Relaxed structures: Fm-3m PbF2(111) on R-3m SnSb2Te4(0001)

1 cell of PbF2(111) on 1 of SnSb2Te4(0001), with [1-10] along [1-210]; the film is strained by +4.0% and +4.0% in the plane and −4.0% along its normal. The learned potential PET-MAD placed the film on the substrate, for up to three pairs of terminations. DFT then relaxed up to 6 Å on each side of the interface, with the rest of the substrate held and the rest of the film rigid, and the same atoms of each slab alone.

The interface (12 F, 6 Pb, 4 Sb, 2 Sn and 8 Te atoms), relaxed in r2SCAN+rVV10:
32
Lattice="4.3329 0 0 -2.1665 3.7524 0 0 0 60.48" pbc="T T F"
Te 2.168 1.255 7.725
Sb 0.004 0.007 9.391
Te -0.002 2.504 11.374
Sn 2.167 1.251 13.247
Te 0 0 15.128
Sb 0 2.502 17.103
Te 2.167 1.251 18.761
Te 0 0 21.837
Sb 0 2.502 23.495
Te 2.167 1.251 25.47
Sn 0 0 27.35
Te 0.013 2.492 29.248
Sb 2.13 1.27 31.228
Te -2.159 3.743 32.894
F 0.001 2.478 35.523
Pb 2.143 1.218 35.962
F 2.168 3.73 36.777
F 2.15 1.223 38.327
Pb 2.151 3.726 39.173
F -0.018 2.474 39.944
F 2.15 3.724 41.681
Pb -0.017 2.475 42.446
F 2.149 1.223 43.21
F -0.016 2.474 44.947
Pb 2.149 1.225 45.712
F 2.149 3.725 46.476
F 2.15 1.223 48.213
Pb 2.142 3.732 49.003
F -0.016 2.477 49.873
F 2.167 3.734 51.399
Pb -0.038 2.476 52.24
F 2.164 1.236 52.685

The strained slab of Fm-3m PbF2(111) alone (12 F and 6 Pb atoms), relaxed in r2SCAN+rVV10:
18
Lattice="4.3329 0 0 -2.1665 3.7524 0 0 0 30.24" pbc="T T F"
F -0.001 2.471 6.566
Pb 2.12 1.23 6.992
F 2.174 3.721 7.813
F 2.145 1.225 9.345
Pb 2.146 3.726 10.206
F -0.022 2.475 10.984
F 2.146 3.726 12.72
Pb -0.021 2.477 13.485
F 2.145 1.225 14.25
F -0.02 2.475 15.986
Pb 2.145 1.226 16.751
F 2.145 3.726 17.515
F 2.146 1.224 19.252
Pb 2.138 3.733 20.042
F -0.02 2.478 20.912
F 2.163 3.736 22.438
Pb -0.042 2.478 23.279
F 2.16 1.237 23.725
